Relaxed structures from a DFT study of Ge on Ga's site at the threading edge (a-type) dislocation in GaN (P63mc)

They can include metastable forms and reference structures, such as a clean host or a free molecule. Learned potentials proposed many of the starting structures, and made any amorphous part.

The defect in the dipole's cell (Ga339GeN340, charge -1), relaxed in r2SCAN:
680
Lattice="27.1054 0 -0.0001 1.511 27.6512 -0.0001 0 0 10.3674" pbc="T T T"
Ga 19.519 1.538 0
Ga 16.192 1.599 0.001
Ga 22.855 1.591 0.001
Ga 12.82 1.765 0.002
Ga 26.246 1.754 0.003
Ga 2.555 1.939 0.003
Ga 9.424 1.949 0.003
Ga 5.994 2.125 0
Ga 17.882 4.283 0
Ga 21.159 4.272 0
Ga 24.46 4.348 -0.001
Ga 14.595 4.377 -0.001
Ga 4.12 4.736 0.004
Ga 7.865 4.752 0.005
Ga 19.521 7.008 0
Ga 22.716 7.032 0
Ga 16.335 7.069 0
Ga 1.943 7.349 -0.001
Ga 10.042 7.397 0
Ga 17.973 9.804 0.002
Ga 21.072 9.772 0.002
Ga 14.908 9.935 0.003
Ga 24.16 9.852 0.002
Ga 27.193 10.038 0.003
Ga 11.894 10.125 0.004
Ga 8.967 10.411 0
Ga 19.52 12.544 0
Ga 16.488 12.679 0.001
Ga 25.593 12.753 0.001
Ga 13.497 12.89 0.002
Ga 1.442 13.054 0
Ga 10.524 13.118 0.004
Ga 4.449 13.262 0.002
Ga 7.512 13.282 0.003
Ga 18.03 15.38 0.004
Ga 15.068 15.659 0
Ga 12.072 15.858 0.004
Ga 2.896 15.97 0.003
Ga 9.042 16.01 0.006
Ga 5.967 16.051 0.005
Ga 13.678 18.605 0.001
Ga 1.286 18.685 0.001
Ga 10.612 18.744 0.006
Ga 4.384 18.794 0.005
Ga 7.504 18.813 0.006
Ga 15.429 21.317 0.009
Ga 26.638 21.361 0.008
Ga 2.707 21.497 0.004
Ga 9.1 21.545 0.005
Ga 12.28 21.455 0.004
Ga 5.904 21.561 0.005
Ga 21.043 23.633 0.003
Ga 17.506 23.887 0
Ga 24.571 23.919 0.003
Ga 14.118 24.094 0.002
Ga 27.972 24.119 0.003
Ga 10.795 24.236 0.003
Ga 4.207 24.253 0.003
Ga 7.504 24.292 0.003
Ga 19.347 26.466 -0.001
Ga 22.718 26.469 -0.001
Ga 15.937 26.656 0.003
Ga 26.145 26.667 0.004
Ga 12.546 26.845 0.003
Ga 2.449 26.851 0.004
Ga 5.836 27 0.003
Ga 9.172 26.998 0.002
N 19.57 18.085 1.819
N 17.975 9.811 1.948
N 21.075 9.776 1.946
N 24.167 9.856 1.946
N 27.209 10.048 1.946
N 11.876 10.14 1.949
N 3.033 10.372 1.928
N 8.941 10.414 1.929
N 5.987 10.647 1.905
N 19.523 12.557 1.935
N 22.57 12.58 1.933
N 16.499 12.698 1.943
N 25.582 12.768 1.94
N 13.506 12.91 1.947
N 1.435 13.062 1.939
N 10.53 13.13 1.943
N 4.437 13.289 1.934
N 7.525 13.309 1.935
N 21.032 15.287 1.904
N 18.04 15.416 1.932
N 24.025 15.462 1.931
N 15.078 15.679 1.944
N 26.976 15.778 1.939
N 12.082 15.875 1.946
N 2.888 15.986 1.942
N 9.055 16.027 1.945
N 5.969 16.065 1.944
N 22.487 18.11 1.896
N 16.683 18.437 1.926
N 25.372 18.496 1.923
N 13.674 18.619 1.946
N 1.295 18.695 1.944
N 4.388 18.8 1.949
N 10.615 18.755 1.95
N 18.534 21.148 1.932
N 23.519 21.18 1.939
N 19.519 1.522 1.966
N 16.192 1.58 1.967
N 22.855 1.568 1.967
N 12.816 1.744 1.967
N 26.251 1.728 1.967
N 2.561 1.915 1.97
N 9.419 1.928 1.971
N 5.994 2.092 1.977
N 17.881 4.272 1.962
N 21.162 4.258 1.962
N 24.468 4.331 1.963
N 14.587 4.366 1.964
N 0.728 4.495 1.967
N 11.242 4.533 1.968
N 4.167 4.708 1.976
N 7.817 4.727 1.976
N 19.522 7.005 1.956
N 22.73 7.027 1.956
N 16.322 7.069 1.957
N 25.951 7.141 1.957
N 13.12 7.207 1.959
N 2.091 7.357 1.956
N 9.892 7.409 1.957
N 5.21 7.794 1.956
N 6.779 7.804 1.956
N 14.904 9.948 1.95
N 7.509 18.819 1.951
N 15.444 21.307 1.964
N 26.626 21.352 1.963
N 2.703 21.49 1.958
N 9.104 21.541 1.958
N 12.288 21.452 1.958
N 5.905 21.555 1.958
N 21.028 23.616 1.979
N 17.492 23.881 1.967
N 24.58 23.902 1.969
N 14.116 24.069 1.964
N 27.976 24.091 1.964
N 4.208 24.232 1.964
N 10.797 24.218 1.964
N 7.506 24.276 1.964
N 19.347 26.447 1.972
N 22.715 26.448 1.971
N 15.933 26.634 1.968
N 26.148 26.638 1.968
N 2.45 26.822 1.967
N 12.546 26.82 1.967
N 5.833 26.975 1.97
N 9.176 26.975 1.97
Ga 19.923 19.961 2.403
Ga 22.161 19.955 2.414
Ga 21.047 17.087 2.548
Ga 17.85 0.656 2.593
Ga 21.19 0.655 2.593
Ga 14.471 0.82 2.595
Ga 24.585 0.82 2.596
Ga 0.889 1.003 2.598
Ga 11.082 1.005 2.597
Ga 4.307 1.175 2.595
Ga 7.678 1.176 2.595
Ga 16.218 3.428 2.594
Ga 19.519 3.368 2.594
Ga 22.827 3.413 2.594
Ga 12.882 3.584 2.595
Ga 26.182 3.563 2.596
Ga 2.481 3.753 2.6
Ga 9.498 3.769 2.6
Ga 5.994 3.969 2.601
Ga 17.908 6.115 2.595
Ga 21.133 6.1 2.594
Ga 14.686 6.21 2.595
Ga 24.37 6.172 2.594
Ga 0.525 6.331 2.594
Ga 11.449 6.373 2.595
Ga 3.815 6.531 2.596
Ga 8.174 6.552 2.597
Ga 19.518 8.844 2.596
Ga 16.401 8.911 2.597
Ga 22.647 8.866 2.596
Ga 25.753 8.979 2.597
Ga 13.323 9.051 2.599
Ga 1.698 9.184 2.6
Ga 10.29 9.242 2.601
Ga 4.609 9.551 2.594
Ga 7.376 9.567 2.594
Ga 17.978 11.645 2.595
Ga 21.056 11.608 2.592
Ga 24.128 11.691 2.593
Ga 14.942 11.793 2.597
Ga 27.15 11.893 2.595
Ga 11.944 11.992 2.596
Ga 3.004 12.195 2.595
Ga 8.971 12.236 2.596
Ga 5.985 12.403 2.596
Ga 19.513 14.376 2.59
Ga 22.574 14.401 2.586
Ga 16.492 14.533 2.595
Ga 25.583 14.605 2.591
Ga 13.52 14.761 2.594
Ga 1.435 14.897 2.592
Ga 10.526 14.964 2.596
Ga 4.444 15.095 2.598
Ga 7.504 15.115 2.598
Ga 18.047 17.246 2.562
Ga 24.02 17.294 2.574
Ga 15.125 17.531 2.589
Ga 26.937 17.621 2.585
Ga 12.108 17.714 2.595
Ga 2.863 17.811 2.595
Ga 5.952 17.887 2.597
Ga 9.048 17.851 2.597
Ga 16.945 20.262 2.593
Ga 25.118 20.312 2.589
Ga 1.143 20.519 2.597
Ga 13.828 20.452 2.596
Ga 4.318 20.627 2.596
Ga 7.501 20.649 2.596
Ga 10.676 20.586 2.596
Ga 19.142 22.896 2.584
Ga 22.928 22.914 2.588
Ga 15.744 23.121 2.589
Ga 26.334 23.159 2.59
Ga 2.572 23.316 2.592
Ga 12.42 23.282 2.592
Ga 5.866 23.387 2.594
Ga 9.138 23.375 2.593
Ga 21.031 25.516 2.586
Ga 17.594 25.707 2.593
Ga 24.478 25.723 2.595
Ga 14.198 25.898 2.595
Ga 27.892 25.915 2.596
Ga 4.17 26.068 2.595
Ga 7.504 26.116 2.594
Ga 10.831 26.056 2.594
N 17.911 6.12 4.548
N 21.126 6.107 4.548
N 14.71 6.211 4.548
N 24.345 6.177 4.547
N 0.445 6.322 4.544
N 11.533 6.361 4.545
N 3.559 6.49 4.525
N 8.436 6.509 4.526
N 19.515 8.838 4.54
N 16.402 8.9 4.541
N 22.641 8.859 4.539
N 13.34 9.036 4.541
N 25.738 8.966 4.538
N 1.66 9.164 4.535
N 10.331 9.219 4.537
N 4.537 9.535 4.506
N 7.451 9.551 4.507
N 17.967 11.628 4.533
N 21.054 11.592 4.532
N 24.136 11.672 4.532
N 14.936 11.777 4.538
N 27.156 11.877 4.535
N 11.94 11.971 4.54
N 3.002 12.188 4.527
N 8.977 12.229 4.529
N 5.987 12.367 4.516
N 19.499 14.349 4.52
N 22.583 14.371 4.517
N 16.49 14.523 4.532
N 25.591 14.593 4.528
N 13.512 14.74 4.538
N 1.445 14.884 4.532
N 10.519 14.951 4.537
N 4.453 15.077 4.532
N 7.498 15.097 4.533
N 21.03 17.013 4.459
N 18.08 17.248 4.486
N 23.993 17.288 4.503
N 15.14 17.512 4.536
N 26.925 17.607 4.531
N 12.112 17.701 4.542
N 2.86 17.801 4.539
N 9.045 17.841 4.542
N 5.949 17.879 4.541
N 20.237 19.854 4.469
N 21.813 19.869 4.478
N 17.106 20.243 4.544
N 24.955 20.299 4.542
N 4.302 20.63 4.55
N 7.5 20.651 4.549
N 17.845 0.686 4.561
N 21.195 0.688 4.561
N 14.47 0.845 4.559
N 24.585 0.85 4.559
N 0.887 1.033 4.561
N 11.083 1.029 4.561
N 4.312 1.209 4.565
N 7.674 1.208 4.565
N 16.217 3.446 4.556
N 19.518 3.387 4.555
N 22.826 3.435 4.555
N 12.889 3.599 4.556
N 26.175 3.583 4.556
N 2.468 3.768 4.564
N 9.512 3.78 4.564
N 5.995 4.029 4.577
N 13.881 20.445 4.552
N 28.197 20.517 4.551
N 10.69 20.585 4.55
N 19.2 22.928 4.557
N 22.864 22.956 4.558
N 15.769 23.13 4.557
N 26.309 23.174 4.556
N 2.564 23.332 4.555
N 12.428 23.293 4.555
N 5.864 23.402 4.554
N 9.139 23.387 4.555
N 21.03 25.566 4.565
N 17.599 25.731 4.562
N 24.471 25.751 4.562
N 14.2 25.92 4.559
N 27.888 25.943 4.56
N 4.173 26.095 4.56
N 7.504 26.137 4.559
N 10.828 26.08 4.56
Ga 4.882 7.713 5.09
Ga 7.108 7.727 5.091
Ga 19.52 1.54 5.184
Ga 16.191 1.601 5.185
Ga 22.856 1.593 5.185
Ga 12.821 1.763 5.186
Ga 26.245 1.751 5.187
Ga 2.554 1.936 5.187
Ga 9.426 1.946 5.186
Ga 5.994 2.123 5.184
Ga 17.882 4.284 5.184
Ga 21.16 4.272 5.184
Ga 24.461 4.348 5.183
Ga 14.594 4.378 5.183
Ga 0.707 4.507 5.181
Ga 11.264 4.541 5.181
Ga 4.119 4.735 5.188
Ga 7.866 4.751 5.188
Ga 19.521 7.009 5.184
Ga 22.716 7.032 5.183
Ga 16.335 7.07 5.184
Ga 25.906 7.144 5.182
Ga 13.168 7.205 5.182
Ga 1.942 7.35 5.183
Ga 10.042 7.397 5.184
Ga 17.973 9.805 5.186
Ga 21.072 9.773 5.185
Ga 14.91 9.94 5.187
Ga 24.162 9.852 5.186
Ga 27.191 10.043 5.187
Ga 11.895 10.127 5.188
Ga 3.009 10.373 5.183
Ga 8.967 10.412 5.184
Ga 5.988 10.572 5.172
Ga 19.518 12.546 5.184
Ga 22.577 12.571 5.184
Ga 16.496 12.692 5.185
Ga 25.585 12.767 5.184
Ga 13.5 12.893 5.186
Ga 1.44 13.057 5.185
Ga 10.525 13.12 5.187
Ga 4.449 13.263 5.186
Ga 7.512 13.283 5.187
Ga 21.037 15.271 5.177
Ga 18.053 15.431 5.174
Ga 24.017 15.475 5.177
Ga 15.075 15.664 5.184
Ga 26.978 15.77 5.183
Ga 12.077 15.86 5.188
Ga 2.892 15.972 5.188
Ga 9.044 16.011 5.19
Ga 5.966 16.052 5.189
Ga 19.65 18.107 5.153
Ga 22.409 18.124 5.157
Ga 16.732 18.415 5.186
Ga 25.324 18.478 5.19
Ga 13.695 18.603 5.189
Ga 1.27 18.681 5.189
Ga 10.619 18.744 5.191
Ga 4.376 18.793 5.19
Ga 7.504 18.813 5.19
Ga 18.853 21.09 5.182
Ga 23.201 21.116 5.181
Ga 15.559 21.285 5.182
Ga 26.508 21.331 5.183
Ga 12.325 21.448 5.187
Ga 2.662 21.489 5.187
Ga 9.111 21.542 5.188
Ga 5.893 21.558 5.188
Ga 21.033 23.678 5.192
Ga 17.524 23.879 5.191
Ga 24.547 23.901 5.193
Ga 14.136 24.075 5.187
Ga 27.952 24.1 5.188
Ga 4.199 24.245 5.187
Ga 10.803 24.228 5.186
Ga 7.504 24.287 5.187
Ga 19.346 26.475 5.184
Ga 22.717 26.478 5.185
Ga 15.94 26.652 5.188
Ga 26.139 26.659 5.189
Ga 2.443 26.843 5.188
Ga 12.551 26.838 5.187
Ga 5.834 26.996 5.186
Ga 9.173 26.994 5.186
N 19.568 18.096 7.05
N 19.519 1.522 7.15
N 17.881 4.272 7.146
N 21.162 4.258 7.146
N 24.468 4.331 7.147
N 14.587 4.366 7.148
N 19.522 7.005 7.14
N 22.73 7.027 7.14
N 16.322 7.069 7.141
N 25.951 7.141 7.141
N 13.121 7.207 7.143
N 2.09 7.358 7.139
N 9.892 7.409 7.141
N 5.21 7.794 7.139
N 6.779 7.804 7.14
N 17.975 9.812 7.131
N 21.075 9.777 7.13
N 14.904 9.948 7.133
N 24.167 9.856 7.13
N 27.209 10.049 7.129
N 11.876 10.139 7.133
N 3.033 10.373 7.111
N 8.941 10.414 7.113
N 5.987 10.647 7.089
N 19.522 12.559 7.119
N 22.57 12.582 7.119
N 16.499 12.698 7.125
N 25.581 12.77 7.122
N 13.505 12.91 7.131
N 1.435 13.063 7.123
N 10.53 13.13 7.126
N 4.437 13.289 7.117
N 7.525 13.31 7.118
N 21.033 15.296 7.104
N 18.037 15.427 7.11
N 24.025 15.467 7.105
N 15.074 15.679 7.127
N 26.976 15.78 7.123
N 12.081 15.875 7.13
N 2.887 15.987 7.126
N 9.054 16.027 7.129
N 5.969 16.065 7.128
N 22.481 18.12 7.058
N 16.683 18.433 7.126
N 25.367 18.497 7.123
N 13.673 18.618 7.131
N 1.291 18.694 7.128
N 4.386 18.8 7.133
N 7.508 18.819 7.134
N 10.615 18.755 7.133
N 18.574 21.134 7.094
N 23.472 21.168 7.086
N 15.458 21.303 7.122
N 26.606 21.348 7.122
N 2.697 21.489 7.135
N 9.105 21.541 7.139
N 12.292 21.452 7.136
N 5.903 21.555 7.139
N 14.117 24.066 7.146
N 27.974 24.088 7.146
N 4.207 24.231 7.147
N 10.797 24.217 7.147
N 7.506 24.275 7.147
N 2.449 26.82 7.15
N 12.546 26.819 7.15
N 16.192 1.58 7.151
N 22.855 1.568 7.152
N 12.816 1.744 7.151
N 26.25 1.727 7.151
N 2.561 1.914 7.154
N 9.419 1.928 7.154
N 5.994 2.092 7.161
N 0.728 4.495 7.15
N 11.242 4.532 7.151
N 4.167 4.708 7.159
N 7.817 4.726 7.16
N 21.027 23.621 7.17
N 17.495 23.874 7.154
N 24.577 23.896 7.154
N 19.348 26.448 7.156
N 22.714 26.448 7.157
N 15.934 26.633 7.152
N 26.147 26.637 7.151
N 5.833 26.975 7.153
N 9.176 26.974 7.153
Ga 21.034 17.112 7.725
Ga 17.85 0.655 7.777
Ga 21.19 0.654 7.777
Ga 14.471 0.819 7.779
Ga 24.585 0.819 7.779
Ga 0.888 1.003 7.78
Ga 11.082 1.004 7.78
Ga 4.307 1.175 7.778
Ga 7.678 1.176 7.778
Ga 16.218 3.428 7.778
Ga 19.519 3.368 7.778
Ga 22.827 3.413 7.778
Ga 12.882 3.583 7.779
Ga 26.182 3.563 7.779
Ga 2.481 3.752 7.784
Ga 9.498 3.769 7.783
Ga 5.993 3.969 7.784
Ga 17.908 6.115 7.778
Ga 21.133 6.1 7.778
Ga 14.686 6.21 7.778
Ga 24.37 6.172 7.778
Ga 0.525 6.331 7.778
Ga 11.449 6.373 7.778
Ga 3.815 6.531 7.779
Ga 8.174 6.552 7.781
Ga 19.518 8.845 7.779
Ga 16.401 8.911 7.781
Ga 22.647 8.866 7.779
Ga 25.753 8.979 7.781
Ga 13.323 9.051 7.782
Ga 1.697 9.184 7.783
Ga 10.29 9.242 7.784
Ga 4.608 9.551 7.778
Ga 7.376 9.567 7.778
Ga 17.978 11.646 7.778
Ga 21.056 11.609 7.775
Ga 24.129 11.692 7.777
Ga 14.942 11.793 7.779
Ga 27.149 11.894 7.777
Ga 11.943 11.992 7.78
Ga 3.004 12.195 7.779
Ga 8.97 12.236 7.78
Ga 5.985 12.403 7.78
Ga 19.508 14.381 7.766
Ga 22.577 14.406 7.766
Ga 16.493 14.535 7.77
Ga 25.58 14.608 7.772
Ga 13.518 14.761 7.778
Ga 1.435 14.898 7.778
Ga 10.525 14.964 7.78
Ga 4.444 15.095 7.781
Ga 7.504 15.115 7.782
Ga 18.063 17.255 7.756
Ga 24.002 17.299 7.77
Ga 15.122 17.529 7.774
Ga 26.935 17.621 7.779
Ga 12.107 17.714 7.779
Ga 2.861 17.811 7.78
Ga 5.951 17.887 7.781
Ga 9.047 17.852 7.781
Ga 19.904 19.917 7.768
Ga 22.164 19.946 7.804
Ga 16.957 20.269 7.776
Ga 25.096 20.321 7.78
Ga 1.133 20.521 7.771
Ga 13.834 20.455 7.771
Ga 4.315 20.628 7.775
Ga 7.501 20.649 7.777
Ga 10.677 20.587 7.775
Ga 19.146 22.874 7.781
Ga 22.926 22.899 7.785
Ga 15.743 23.115 7.771
Ga 26.335 23.152 7.773
Ga 2.572 23.314 7.775
Ga 12.42 23.281 7.774
Ga 5.866 23.387 7.776
Ga 9.138 23.374 7.776
Ga 21.03 25.513 7.777
Ga 17.595 25.703 7.776
Ga 24.477 25.719 7.778
Ga 14.198 25.896 7.776
Ga 27.891 25.914 7.777
Ga 4.17 26.067 7.777
Ga 7.504 26.116 7.777
Ga 10.831 26.056 7.777
N 19.564 19.706 9.632
N 22.43 19.817 9.648
N 17.846 0.681 9.745
N 21.193 0.683 9.745
N 14.469 0.848 9.742
N 24.587 0.856 9.742
N 0.89 1.039 9.744
N 11.081 1.035 9.744
N 4.313 1.212 9.749
N 7.673 1.211 9.749
N 16.218 3.445 9.74
N 19.518 3.385 9.739
N 22.825 3.434 9.739
N 12.889 3.6 9.74
N 26.175 3.586 9.74
N 2.469 3.77 9.747
N 9.511 3.782 9.748
N 17.912 6.119 9.732
N 21.126 6.106 9.732
N 14.71 6.21 9.731
N 24.345 6.177 9.73
N 0.445 6.322 9.728
N 11.533 6.36 9.729
N 3.56 6.49 9.709
N 8.436 6.509 9.709
N 19.515 8.837 9.724
N 16.402 8.899 9.725
N 22.64 8.858 9.723
N 13.338 9.033 9.724
N 25.737 8.965 9.722
N 1.662 9.161 9.718
N 10.331 9.218 9.721
N 4.537 9.535 9.69
N 7.451 9.551 9.69
N 17.967 11.627 9.718
N 21.055 11.591 9.715
N 24.134 11.673 9.716
N 14.93 11.769 9.721
N 27.162 11.867 9.717
N 11.938 11.969 9.723
N 3.004 12.186 9.71
N 8.976 12.227 9.712
N 5.988 12.365 9.7
N 19.498 14.348 9.7
N 22.578 14.382 9.7
N 16.471 14.504 9.71
N 25.608 14.568 9.71
N 13.505 14.736 9.722
N 1.451 14.88 9.716
N 10.515 14.948 9.721
N 4.455 15.074 9.715
N 7.498 15.095 9.716
N 20.991 17.073 9.683
N 18.056 17.194 9.717
N 24.036 17.224 9.693
N 15.122 17.502 9.719
N 26.949 17.6 9.718
N 12.1 17.697 9.725
N 2.873 17.797 9.722
N 9.041 17.839 9.725
N 5.953 17.877 9.724
N 16.864 20.281 9.72
N 25.198 20.336 9.72
N 13.798 20.449 9.728
N 1.175 20.522 9.726
N 4.329 20.63 9.73
N 7.5 20.65 9.731
N 10.663 20.584 9.73
N 15.734 23.15 9.742
N 26.345 23.196 9.742
N 2.579 23.34 9.739
N 12.414 23.3 9.74
N 5.869 23.405 9.738
N 9.136 23.389 9.738
N 17.593 25.736 9.744
N 24.482 25.765 9.744
N 14.192 25.933 9.741
N 27.898 25.957 9.741
N 4.177 26.101 9.743
N 7.504 26.141 9.742
N 10.825 26.085 9.743
N 5.995 4.031 9.76
N 19.155 22.902 9.751
N 22.919 22.96 9.751
N 21.029 25.542 9.754
Ga 4.883 7.712 10.274
Ga 7.108 7.727 10.275
Ge 19.582 18.095 10.317
Ga 22.481 18.148 10.34
Ga 16.693 18.443 10.348
Ga 25.341 18.492 10.341
Ga 0.707 4.508 10.365
Ga 11.263 4.541 10.364
Ga 25.905 7.143 10.366
Ga 13.167 7.203 10.366
Ga 3.01 10.372 10.366
Ga 5.988 10.571 10.356
Ga 22.574 12.575 10.365
Ga 21.032 15.279 10.354
Ga 24.04 15.447 10.366
Ga 26.981 15.766 10.363
Ga 18.601 21.08 10.352
Ga 23.451 21.122 10.352
